Relaxed structures: amorphous Ge15Si15Te57Se13

A learned potential made each cell by melting and quenching, and DFT then relaxed it at 0 K.

A cell of the glass, with its volume free (15 Ge, 13 Se, 15 Si and 57 Te atoms), relaxed in r2SCAN+rVV10:
100
Lattice="15.0951 0 0 0 15.0951 0 0 0 15.0951" pbc="T T T"
Te 2.679 6.343 0.108
Se 10.135 8.153 0.097
Te 8.189 1.235 0.178
Te 8.375 11.884 0.2
Ge 6.603 3.375 0.408
Te 2.101 14.233 0.434
Ge 8.276 6.878 0.83
Te 13.649 1.798 0.913
Te 1.188 10.058 1.104
Te 12.754 11.065 1.148
Te 13.455 5.74 1.484
Te 6.165 8.3 1.561
Ge 10.396 11.889 1.947
Te 9.278 4.758 2.03
Si 3.967 2.742 2.24
Ge 7.228 10.588 2.242
Te 14.104 13.13 2.427
Ge 6.193 14.499 2.641
Ge 2.334 6.411 2.695
Te 3.571 0.272 2.806
Se 6.06 3.505 2.759
Se 10.345 14.107 2.855
Te 11.68 7.464 3.008
Te 5.198 11.989 3.014
Te 12.228 2.665 3.104
Te 2.124 3.917 3.487
Te 0.024 7.266 3.581
Te 9.406 10.202 3.675
Te 3.906 8.156 3.986
Ge 12.273 13.788 4.242
Te 0.537 11.118 4.312
Ge 9.337 4.878 4.647
Te 13.452 0.966 4.95
Se 6.673 0.225 4.951
Se 9.417 2.493 5.068
Te 11.626 6.021 5.325
Te 7.244 6.132 5.643
Te 1.646 8.65 5.622
Te 11.86 11.865 5.987
Te 3.54 12.762 5.983
Te 2.944 1.594 6.102
Te 7.537 11.838 6.219
Si 5.85 13.726 6.291
Ge 14.451 12.005 6.448
Te 9.566 8.408 7.27
Te 4.994 8.861 7.347
Si 9.256 2.468 7.366
Te 14.902 14.385 7.378
Te 14.719 3.657 7.592
Te 3.516 5.258 7.615
Ge 2.604 14.584 7.734
Si 2.086 3.144 7.851
Si 7.886 5.2 7.934
Te 12.228 9.031 8.024
Te 10.213 0.262 8.089
Te 6.871 2.877 8.076
Te 10.348 4.601 8.216
Si 6.482 10.721 8.166
Te 0.151 10.581 8.467
Te 5.985 14.726 8.601
Si 8.367 9.73 9.092
Si 2.66 6.579 9.605
Se 0.422 7.06 9.566
Ge 5.379 12.396 9.57
Te 3.684 8.868 9.8
Ge 14.87 4.795 9.935
Te 2.408 1.809 10.009
Se 9.734 11.313 9.997
Te 13.862 12.467 10.009
Te 6.925 6.075 10.074
Si 11.324 9.69 10.303
Ge 10.692 0.848 10.615
Te 13.29 0.977 10.651
Si 8.197 8.117 10.749
Te 2.942 12.62 10.683
Se 12.827 4.885 11.133
Si 1.498 3.739 11.318
Se 10.439 7.781 11.284
Se 9.5 2.731 11.555
Se 6.589 12.277 11.661
Te 3.264 5.461 11.791
Te 5.952 1.17 11.886
Te 12.996 10.58 11.914
Te 9.75 14.186 12.29
Ge 13.32 2.914 12.392
Se 1.443 9.079 12.624
Si 4.568 12.615 12.614
Si 8.305 1.108 12.764
Te 6.984 8.7 12.868
Te 0.868 13.011 13.211
Te 0.541 3.083 13.534
Ge 9.426 9.797 13.5
Te 7.085 5.565 14.012
Si 1.965 10.893 13.96
Te 4.682 14.751 14.033
Se 4.238 10.972 14.151
Te 11.592 2.504 14.259
Te 13.691 7.277 14.284
Si 0.956 8.09 14.642
Te 4.063 2.871 14.822

A cell of the glass, with its volume free (15 Ge, 13 Se, 15 Si and 57 Te atoms), relaxed in r2SCAN+rVV10:
100
Lattice="15.0763 0 0 0 15.0763 0 0 0 15.0763" pbc="T T T"
Te 2.44 10.742 0.144
Te 7.495 7.369 0.358
Te 13.999 11.327 0.356
Si 6.325 5.149 0.535
Te 4.689 9.083 0.516
Te 3.144 13.89 0.475
Te 0.857 6.838 0.705
Ge 9.924 11.065 0.652
Te 7.462 12.048 0.653
Ge 12.47 14.965 0.842
Te 12.701 8.932 0.887
Te 3.271 1.727 0.974
Ge 11.911 12.547 1.246
Ge 7.474 3.103 1.324
Ge 9.868 2.388 1.434
Te 11.723 4.204 1.509
Ge 9.79 7.157 1.715
Ge 3.178 7.332 1.747
Si 5.435 0.864 2.125
Te 4.536 5.184 2.397
Te 1.005 2.031 2.569
Te 2.082 11.189 2.895
Te 4.708 13.637 2.854
Te 9.642 9.736 2.978
Si 7.504 11.17 3.023
Ge 12.617 0.807 3.163
Ge 14.579 4.977 3.272
Te 10.007 0.867 3.55
Se 6.525 2.339 3.461
Se 8.951 5.846 3.671
Te 1.763 8.56 3.686
Si 11.111 5.181 3.784
Te 11.733 12.083 3.793
Se 12.736 6.666 4.115
Te 5.646 9.933 4.219
Ge 13.527 2.839 4.345
Te 13.732 13.898 4.394
Te 7.79 13.136 4.599
Ge 1.901 0.575 4.718
Se 0.967 5.391 5.274
Se 3.456 2.317 5.678
Te 11.218 3.339 5.706
Si 6.261 11.651 5.99
Te 2.083 12.329 6.018
Te 13.981 10.303 6.21
Te 14.881 1.657 6.332
Si 1.631 3.48 6.306
Te 7.026 6.81 6.958
Te 4.503 13.142 7.093
Te 3.002 8.237 7.225
Te 10.762 13.007 7.161
Ge 1.318 10.232 7.354
Te 12.709 4.816 7.54
Te 9.54 7.723 7.528
Te 7.456 10.494 7.899
Te 7.447 14.695 7.894
Si 12.824 11.749 7.998
Se 14.26 13.46 8.535
Te 1.847 4.441 8.637
Si 8.674 12.583 8.614
Se 8.792 3.978 8.768
Ge 10.552 5.65 8.773
Te 2.303 0.188 8.866
Te 11.198 0.705 9.188
Te 5.461 2.882 9.238
Se 14.748 7.249 9.373
Te 6.018 6.604 9.522
Si 3.025 2.474 9.663
Ge 3.772 7.971 9.739
Se 1.108 10.77 9.662
Te 12.104 10.13 9.765
Ge 6.374 0.62 10.119
Si 14.474 9.362 10.223
Si 13.087 14.503 10.214
Si 9.265 3.396 10.937
Te 4.188 10.303 10.882
Te 11.696 2.781 11.022
Te 9.017 12.516 11.122
Se 14.499 0.963 11.177
Te 11.29 6.403 11.168
Te 8.668 9.759 11.284
Si 2.797 14.878 11.324
Si 0.406 6.857 11.523
Te 5.124 13.951 11.622
Te 2.869 6.305 11.672
Te 8.266 1.215 11.758
Se 12.806 13.114 12.064
Te 2.725 2.184 12.178
Se 1.552 13.284 12.436
Te 8.704 5.355 12.478
Te 6.192 9.48 12.518
Te 14.127 5.027 12.648
Te 14.84 9.028 12.656
Si 14.584 14.365 12.727
Te 5.879 4.556 13.239
Te 10.765 9.309 13.973
Te 1.269 4.52 14.283
Te 10.705 1.048 14.435
Te 6.503 1.102 14.948
Se 14.692 14.88 14.944

A cell of the glass, with its volume free (15 Ge, 13 Se, 15 Si and 57 Te atoms), relaxed in r2SCAN+rVV10:
100
Lattice="15.1867 0 0 0 15.1867 0 0 0 15.1867" pbc="T T T"
Te 6.812 3.282 0.014
Te 2.723 5.081 0.264
Si 2.453 13.276 0.643
Te 13.886 5.953 0.949
Te 2.697 7.932 0.876
Te 10.63 3.881 1.141
Te 7.735 0.259 1.238
Te 9.239 7.862 1.304
Te 4.658 1.566 1.407
Si 7.332 9.583 1.489
Te 10.484 14.913 1.46
Ge 14.913 10.845 1.799
Ge 1.001 6.059 1.972
Te 2.33 11.081 2.013
Te 14.025 13.289 2.076
Te 8.894 11.378 2.241
Te 2.252 15.184 2.216
Se 13.583 1.72 2.483
Si 11.291 1.873 2.536
Ge 7.578 13.514 3.019
Te 5.808 8.553 3.249
Si 7.965 7.291 3.443
Te 13.9 9.214 3.543
Se 8.021 5.025 3.565
Se 4.41 5.141 3.619
Se 11.857 6.061 4.02
Te 12.14 12.845 4.033
Te 5.206 13.074 4.06
Te 0.95 6.343 4.585
Te 10.544 2.131 4.852
Si 6.211 4.482 4.857
Te 6.4 2.013 4.988
Te 1.858 2.357 5.043
Si 2.752 4.659 5.111
Se 9.011 8.498 5.066
Si 13.616 11.118 5.144
Te 8.916 14.014 5.239
Si 10.693 7.069 5.635
Se 0.472 11.998 5.701
Ge 12.097 4.202 5.799
Ge 4.093 1.031 6.006
Ge 6.785 12.869 6.135
Te 6.216 5.787 7.038
Se 12.367 10.574 6.984
Te 13.267 14.998 6.964
Te 9.89 5.21 7.107
Si 11.864 8.335 7.205
Te 7.081 10.512 7.239
Ge 3.75 4.995 7.332
Si 15.137 13.384 7.459
Se 1.919 14.481 7.848
Te 13.899 6.971 7.876
Te 5.966 14.248 8.213
Te 3.965 2.573 8.421
Te 3.258 10.811 8.497
Te 0.575 3.035 8.59
Te 2.523 6.647 8.944
Te 10.06 8.686 8.945
Ge 13.732 1.407 9.028
Te 11.517 2.822 9.019
Ge 5.62 11.788 8.955
Te 6.617 3.038 9.264
Si 2.036 12.791 9.404
Se 15.006 12.21 9.451
Te 10.493 12.29 9.469
Te 12.929 5.224 9.816
Te 10.01 14.971 9.988
Ge 10.787 6.775 10.558
Te 6.764 8.79 10.818
Te 8.566 5.487 10.995
Ge 2.461 5.424 11.244
Te 13.059 9.783 11.196
Se 3.004 13.879 11.173
Te 14.058 0.385 11.421
Te 6.311 1.384 11.413
Te 1.135 3.151 11.377
Te 6.329 11.494 11.397
Si 11.217 11.467 11.742
Si 11.593 0.07 11.929
Te 2.613 10.127 12.205
Te 4.788 5.5 12.404
Te 0.484 6.878 12.363
Te 11.878 7.844 12.692
Se 12.605 4.539 12.999
Si 2.696 12.527 13.011
Te 10.081 1.695 13.087
Ge 7.966 8.767 13.122
Ge 5.263 3.032 13.188
Te 11.976 13.232 13.395
Te 9.585 10.809 13.556
Te 8.591 6.273 13.71
Ge 1.226 8.83 13.999
Ge 14.952 4.58 14.05
Se 0.852 13.249 14.171
Te 3.138 1.92 14.258
Si 11.85 2.917 14.367
Se 4.332 13.141 14.503
Te 5.962 9.593 14.593
Te 14.166 9.94 14.672
Te 13.928 1.585 15.114

A cell of the glass, with its volume free (15 Ge, 13 Se, 15 Si and 57 Te atoms), relaxed in r2SCAN+rVV10:
100
Lattice="15.1089 0 0 0 15.1089 0 0 0 15.1089" pbc="T T T"
Te 13.226 8.413 0.036
Te 7.181 9.163 0.069
Se 3.445 10.671 0.387
Te 4.207 14.307 0.508
Te 7.33 11.889 0.762
Se 13.253 4.814 0.891
Te 7.83 0.885 1.084
Se 5.787 6.341 1.318
Te 3.657 2.798 1.408
Te 10.49 1.478 1.724
Te 0.457 12.911 1.703
Ge 3.011 12.469 1.919
Ge 1.805 6.29 1.98
Te 9.729 12.212 2.061
Ge 4.028 5.138 2.398
Se 14.602 1.192 2.593
Te 9.395 8.14 2.555
Ge 14.828 5.117 2.697
Te 1.542 8.768 2.823
Te 12.914 10.367 3.075
Ge 6.941 7.455 3.151
Te 7.215 0.049 3.634
Te 8.547 4.047 3.562
Te 5.96 9.813 3.565
Si 0.529 14.511 3.63
Si 14.576 3.045 3.946
Se 13.611 6.617 4.118
Si 14.518 8.722 4.198
Si 8.886 13.275 4.155
Te 2.879 0.043 4.328
Te 3.547 12.451 4.483
Ge 6.943 5.66 4.798
Te 11.155 14.208 4.842
Te 12.273 3.456 4.851
Te 4.548 4.702 4.917
Te 10.531 7.519 5.027
Ge 12.807 12.179 4.969
Te 3.966 9.117 5.271
Se 14.757 13.499 5.498
Te 8.49 2.179 5.623
Te 1.218 3.369 5.691
Te 7.561 12.441 6.077
Ge 14.393 9.194 6.674
Te 8.897 8.604 6.942
Te 12.68 1.871 7.045
Ge 7.788 6.261 7.038
Te 12.381 10.831 7.127
Te 9.777 4.512 7.286
Te 2.281 6.619 7.342
Si 15.045 2.49 7.689
Ge 9.745 12.887 7.651
Te 13.322 7.077 7.822
Te 5.118 9.71 7.822
Te 1.177 10.432 8.018
Te 0.655 0.151 8.322
Te 9.491 0.41 8.28
Si 2.956 8.706 8.637
Te 5.747 2.604 8.788
Te 5.977 5.956 8.867
Si 0.329 6.389 8.964
Te 5.337 14.932 8.972
Te 0.303 3.961 9.725
Si 7.713 14.699 9.85
Te 9.99 4.692 10.047
Te 8.302 12.257 9.966
Te 4.865 11.834 10.42
Te 2.273 0.804 10.458
Te 12.668 12.256 10.509
Ge 7.791 5.96 10.734
Si 2.866 7.744 10.815
Te 12.88 1.299 10.936
Se 0.547 7.655 10.88
Se 3.504 5.543 10.991
Te 7.847 8.545 11.114
Se 12.157 8.495 11.238
Ge 6.171 2.408 11.366
Se 7.98 0.869 11.749
Ge 0.146 1.014 11.998
Te 2.502 12.307 11.995
Si 12.741 14.18 12.155
Si 12.424 10.51 12.311
Se 13.301 5.226 12.442
Se 3.873 8.701 12.562
Te 6.894 4.556 12.752
Te 6.293 12.243 12.804
Te 4.39 1.257 12.927
Si 12.289 7.208 13.132
Ge 4.217 6.228 13.263
Se 14.706 14.178 13.331
Si 8.964 8.77 13.368
Te 10.649 14.284 13.523
Te 14.498 10.415 13.744
Te 10.363 10.851 13.755
Ge 3.356 3.536 13.932
Te 9.996 6.483 13.891
Si 4.045 12.32 13.98
Te 0.719 2.589 14.113
Te 11.24 1.822 14.233
Si 14.672 4.878 14.233
Te 1.429 6.605 14.478

A cell of the glass, with its volume free (15 Ge, 13 Se, 15 Si and 57 Te atoms), relaxed in r2SCAN+rVV10:
100
Lattice="15.0778 0 0 0 15.0778 0 0 0 15.0778" pbc="T T T"
Se 14.389 1.549 0.328
Te 10.829 0.695 0.492
Si 1.536 1.705 0.778
Te 10.847 5.161 0.839
Te 1.603 7.121 0.763
Se 5.108 2.195 0.875
Te 12.583 11.113 0.935
Ge 4.875 11.469 1.077
Si 4.69 15.05 1.27
Te 2.283 14.602 1.819
Te 7.637 11.184 1.949
Ge 10.588 2.827 2.049
Si 7.889 13.78 2.048
Se 1.777 3.443 2.222
Te 13.272 5.875 2.186
Te 13.724 13.209 2.321
Ge 7.433 5.02 2.49
Si 4.01 3.102 2.686
Te 2.08 10.94 2.653
Te 4.884 5.442 2.916
Ge 1.109 8.54 2.899
Se 5.954 14.462 3.137
Te 9.921 14.484 3.348
Te 8.281 2.707 3.354
Te 8.68 7.072 3.592
Te 13.657 8.792 3.619
Se 5.233 8.731 3.689
Te 12.297 2.467 4.002
Si 12.304 4.962 4.345
Ge 6.466 10.695 4.337
Te 10.866 10.848 4.485
Se 4.402 1.891 4.581
Ge 13.057 12.239 4.666
Te 1.912 7.35 5.125
Te 4.555 12.335 5.05
Si 10.173 5.783 5.175
Si 4.067 8.501 5.644
Te 14.736 10.53 5.614
Te 8.42 14.13 5.684
Se 14 5.432 5.832
Te 1.914 14.694 5.751
Te 12.512 14.297 6.138
Te 3.208 3.493 6.35
Te 8.715 3.973 6.314
Te 7.751 9.918 6.434
Ge 9.457 11.872 6.409
Se 3.926 10.5 6.781
Te 10.787 7.53 6.876
Te 5.33 6.831 7.171
Ge 14.858 14.4 7.234
Si 2.062 1.501 7.436
Te 6.474 1.44 7.509
Si 12.763 6.189 7.624
Se 14.933 1.558 8.101
Te 6.172 13.884 8.28
Se 1.815 5.125 8.526
Te 9.889 1.086 8.609
Te 12.507 3.935 8.697
Te 14.307 7.875 8.706
Te 10.381 11.425 8.794
Te 8.412 5.01 8.944
Te 14.783 12.323 8.863
Si 3.712 6.268 9.05
Te 2.327 12.255 9.444
Te 3.015 0.949 9.72
Ge 5.284 2.157 9.731
Ge 10.222 3.419 9.855
Te 11.871 14.968 10.148
Te 3.554 8.447 10.316
Ge 7.428 14.088 10.523
Ge 9.803 13.258 10.618
Te 4.919 4.651 10.697
Ge 2.12 3.937 10.803
Si 13.307 8.042 10.991
Se 11.429 9.339 11.082
Te 6.674 11.82 11.509
Te 6.677 1.223 11.718
Se 14.243 2.631 11.755
Te 14.928 9.664 12.028
Te 8.199 7.412 12.084
Te 12.436 6.025 12.203
Si 1.88 8.148 12.241
Te 2.388 13.003 12.189
Te 10.251 2.992 12.414
Ge 12.246 1.263 12.549
Te 1.208 5.781 12.606
Si 10.616 7.783 12.563
Te 14.92 13.928 12.577
Te 9.392 11.675 12.758
Si 0.186 1.321 13.267
Se 2.374 1.874 13.71
Te 11.849 12.753 13.925
Si 2.57 8.969 14.376
Te 5.041 9.43 14.407
Te 5.379 13.639 14.378
Ge 7.909 7.765 14.795
Te 8.151 14.898 14.881
Te 7.843 5.017 14.998
Te 10.618 8.452 14.983
Te 1.382 11.131 15.05

A cell of the glass, with its volume free (15 Ge, 13 Se, 15 Si and 57 Te atoms), relaxed in r2SCAN+rVV10:
100
Lattice="15.215 0 0 0 15.215 0 0 0 15.215" pbc="T T T"
Ge 7.637 8.717 0.294
Te 10.129 12.92 0.451
Te 12.714 6.868 0.85
Se 4.403 2.946 0.93
Te 4.35 13.98 1.294
Te 3.306 6.317 1.432
Si 3.138 8.805 1.418
Te 10.091 6.571 1.502
Ge 7.781 12.402 1.5
Te 0.667 0.358 1.795
Si 13.992 2.065 1.801
Te 8.104 1.267 1.905
Se 1.109 9.651 2.086
Ge 6.018 2.648 2.697
Te 14.958 4.176 2.725
Te 13.545 12.36 2.659
Se 4.52 9.909 2.894
Ge 6.449 14.171 2.925
Te 10.482 4.33 3.118
Se 12.487 0.955 3.166
Te 8.199 10.169 3.188
Te 10.911 9.685 3.325
Te 6.629 5.08 3.388
Si 14.19 14.653 3.44
Si 2.481 10.527 3.712
Se 2.206 12.822 3.751
Te 9.818 13.834 4.024
Ge 12.812 4.912 4.077
Si 11.589 12.011 4.179
Te 13.686 7.376 4.409
Te 2.591 2.736 4.462
Te 4.941 1.316 4.64
Ge 8.305 12.003 5.133
Te 5.825 12.631 5.101
Se 14.681 14.668 5.685
Ge 7.358 4.424 5.785
Si 1.101 13.03 5.784
Te 8.78 2.255 5.97
Te 2.401 9.559 6.004
Te 12.558 3.502 6.241
Te 3.242 4.862 6.214
Te 15.189 10.832 6.393
Te 8.755 6.488 6.555
Te 11.957 12.159 6.688
Te 12.58 7.969 6.829
Te 15.073 4.258 7.016
Te 3.067 13.934 7.049
Te 9.55 10.855 7.161
Ge 5.427 4.077 7.318
Se 6.102 9.262 7.284
Si 7.141 7.411 8.246
Si 8.007 1.86 8.347
Ge 13.932 6.239 8.255
Te 5.498 1.735 8.499
Te 6.582 12.624 8.869
Se 9.177 15.181 8.88
Te 5.378 5.866 9.202
Si 5.535 10.394 9.232
Se 12.096 5.1 9.39
Te 1.951 14.761 9.403
Te 12.594 1.948 9.698
Te 0.626 7.327 9.675
Te 12.837 14.39 9.722
Te 3.047 10.575 9.767
Se 8.829 3.293 9.979
Te 14.618 11.663 10.05
Te 1.872 3.489 10.189
Te 8.529 8.159 10.223
Si 10.184 1.48 10.31
Te 11.977 8.624 10.682
Ge 14.484 9.204 10.924
Ge 3.166 12.973 10.852
Si 12.302 6.201 11.347
Te 6.146 9.073 11.276
Te 5.681 13.567 11.28
Te 9.828 12.027 11.466
Ge 11.494 13.981 11.935
Ge 0.001 2.911 12.105
Te 5.447 3.155 12.246
Si 3.03 3.908 12.362
Te 2.993 6.438 12.38
Se 10.17 0.706 12.47
Te 14.493 5.746 12.619
Ge 14.982 12.096 12.616
Te 10.552 5.183 12.835
Te 1.993 13.38 13.147
Te 15.108 9.599 13.411
Si 9.309 11.354 13.857
Te 13.157 13.517 13.895
Se 1.699 3.005 13.955
Te 6.716 6.664 14.023
Te 9.918 8.933 14.06
Ge 12.666 4.915 14.349
Te 5.747 14.897 14.341
Si 4.287 7.054 14.426
Si 5.84 2.235 14.524
Se 3.749 9.31 14.503
Te 6.808 11.224 14.472
Te 12.754 2.348 14.831
Te 8.206 3.018 14.944
